Relaxed surfaces of CaRh2P2 (I4/mmm)

Miller indices refer to the conventional cell with roughly a = 4.0 Å, c = 9.7 Å. A slab's termination, or an adsorbate's site, needn't be the most stable one. Unless it was free, the lattice is the bulk crystal's, which may come from another functional.

A (001) slab (3 Ca, 6 P and 6 Rh atoms), relaxed in r2SCAN with the first 5 atoms held:
15
Lattice="4.009 0 0 0 4.009 0 0 0 28.4255" pbc="T T F"
Ca 2.004 2.004 12.352
P 0 0 13.472
Rh 2.004 0 14.773
Rh 0 2.004 14.773
P 2.004 2.004 16.074
Ca 0 0 7.609
P 2.004 2.004 8.576
Rh 2.004 0 9.902
Rh 0 2.004 9.902
P 0 0 11.249
Ca 0 0 17.156
P 2.004 2.004 18.324
Rh 2.004 0 19.613
Rh 0 2.004 19.613
P 0 0 20.776

A (001) slab (6 Ca, 12 P and 12 Rh atoms), relaxed in r2SCAN:
30
Lattice="4.009 0 0 0 8.0179 0 0 0 29.5458" pbc="T T F"
Ca 0 0.004 7.623
P 2.004 1.967 8.612
P 2.004 6.057 8.612
Rh 2.004 4.012 9.828
Rh 0 2.01 9.892
Rh 0 6.01 9.887
Rh 2.004 0.001 9.988
P 0 0.001 11.226
P 0 4.011 11.171
Ca 2.004 2.029 12.356
Ca 2.004 5.993 12.354
P 0 4.01 13.457
P 0 8.015 13.484
Rh 2.004 0.007 14.771
Rh 0 2.012 14.76
Rh 2.004 4.002 14.786
Rh 0 6.006 14.775
P 2.004 2.003 16.088
P 2.004 6.016 16.062
Ca 0 0.021 17.192
Ca 0 3.985 17.19
P 2.004 6.013 18.32
P 2.004 2.002 18.375
Rh 0 6.013 19.558
Rh 2.004 0.003 19.659
Rh 0 2.001 19.718
Rh 2.004 4.003 19.654
P 0 4.046 20.934
P 0 7.974 20.933
Ca 2.004 6.01 21.923

A (103) slab (6 Ca, 12 P and 12 Rh atoms), relaxed in r2SCAN:
30
Lattice="4.009 0 0 -2.0045 7.7205 0 0 0 28.8483" pbc="T T F"
P -0.001 6.903 7.842
Rh 2.004 1.487 7.852
Ca 2.004 4.658 8.004
P -0.001 2.433 8.335
Rh 2.004 7.559 8.78
Rh -0.001 6.085 10.066
P 0 3.725 10.221
Ca 2.004 1.467 10.671
P 2.004 6.901 11.031
Rh 2.004 4.482 11.201
Rh 0 2.995 12.557
P 0 0.631 12.783
Ca 0 6.063 13.178
P 2.004 3.816 13.54
Rh 2.004 1.427 13.802
Rh 2.004 7.597 15.046
P 2.004 5.208 15.309
Ca 0 2.961 15.671
P 2.004 0.672 16.065
Rh 0 6.029 16.291
Rh 2.005 4.542 17.647
P 2.005 2.122 17.817
Ca 2.005 7.557 18.177
P 0 5.299 18.627
Rh 0.001 2.939 18.783
Rh 2.005 1.465 20.068
P 0.001 6.591 20.513
Ca 2.005 4.366 20.845
P 0.001 2.121 21.007
Rh 2.005 7.537 20.996

A (105) slab (12 Ca, 24 P and 24 Rh atoms), relaxed in r2SCAN:
60
Lattice="4.009 0 0 0 22.2614 0 0 0 25.4835" pbc="T T F"
Ca 0 0.098 7.564
P 2.004 2.254 7.711
P 0 13.436 7.835
Rh 2.004 4.521 8.27
Rh 0 15.664 8.295
Rh 0 2.729 8.805
Rh 2.004 13.861 8.854
P 0 5.321 8.979
P 2.004 16.404 9.005
Ca 2.004 7.57 9.097
Ca 0 18.675 9.154
P 2.004 20.93 9.275
P 0 9.773 9.397
Rh 2.004 0.989 9.728
Rh 0 12.091 9.708
Rh 2.004 10.315 10.528
Rh 0 21.443 10.525
P 0 1.585 10.845
P 2.004 12.685 10.852
Ca 2.004 3.904 11.017
P 0 6.203 11.086
Ca 0 15.018 11.06
P 2.004 17.326 11.116
Rh 0 8.568 11.426
Rh 2.004 19.678 11.357
Rh 2.004 6.73 12.179
Rh 0 17.871 12.198
P 2.004 9.106 12.563
P 0 20.258 12.591
Ca 2.004 0.294 12.72
Ca 0 11.44 12.764
P 0 2.627 12.92
P 2.004 13.737 12.893
Rh 0 5.004 13.304
Rh 2.004 16.124 13.286
Rh 2.004 3.165 14.057
Rh 0 14.317 14.127
P 2.004 5.531 14.398
P 0 16.669 14.368
Ca 2.004 18.976 14.424
Ca 0 7.83 14.467
P 2.004 10.148 14.639
P 0 21.31 14.632
Rh 0 1.419 14.956
Rh 2.004 12.552 14.959
Rh 0 10.744 15.755
Rh 2.004 21.904 15.776
P 2.004 1.961 16.087
P 0 13.065 16.209
Ca 2.004 15.32 16.329
Ca 0 4.164 16.387
P 2.004 6.412 16.504
P 0 17.591 16.478
Rh 0 20.134 16.63
Rh 2.004 9.005 16.679
Rh 0 7.213 17.213
Rh 2.004 18.331 17.189
P 2.004 20.559 17.648
P 0 9.479 17.772
Ca 2.004 11.636 17.919

A (102) slab (7 Ca, 14 P and 14 Rh atoms), relaxed in r2SCAN:
35
Lattice="4.009 0 0 0 12.5723 0 0 0 25.9427" pbc="T T F"
P 0 4.888 7.613
Ca 2.004 2.561 8.226
Rh 2.004 5.377 8.481
Rh 2.004 11.996 8.669
P 0 0.408 9.018
P 2.004 9.728 9.034
Ca 0 7.473 9.408
Rh 0 10.532 9.857
Rh 0 4.275 10.026
P 0 2.026 10.64
P 2.004 5.24 10.734
Rh 2.004 9.285 11.357
Rh 2.004 2.936 11.479
Ca 2.004 12.467 11.47
P 2.004 7.06 12.053
P 0 10.272 12.167
Rh 0 8.025 12.853
Ca 0 4.902 12.971
Rh 0 1.779 13.09
P 0 12.105 13.776
P 2.004 2.745 13.89
Rh 2.004 6.869 14.464
Ca 2.004 9.91 14.473
Rh 2.004 0.52 14.586
P 2.004 4.564 15.209
P 0 7.779 15.303
Rh 0 5.53 15.917
Rh 0 11.845 16.086
Ca 0 2.332 16.535
P 2.004 0.076 16.909
P 0 9.396 16.924
Rh 2.004 10.381 17.274
Rh 2.004 4.428 17.462
Ca 2.004 7.244 17.717
P 0 4.917 18.33
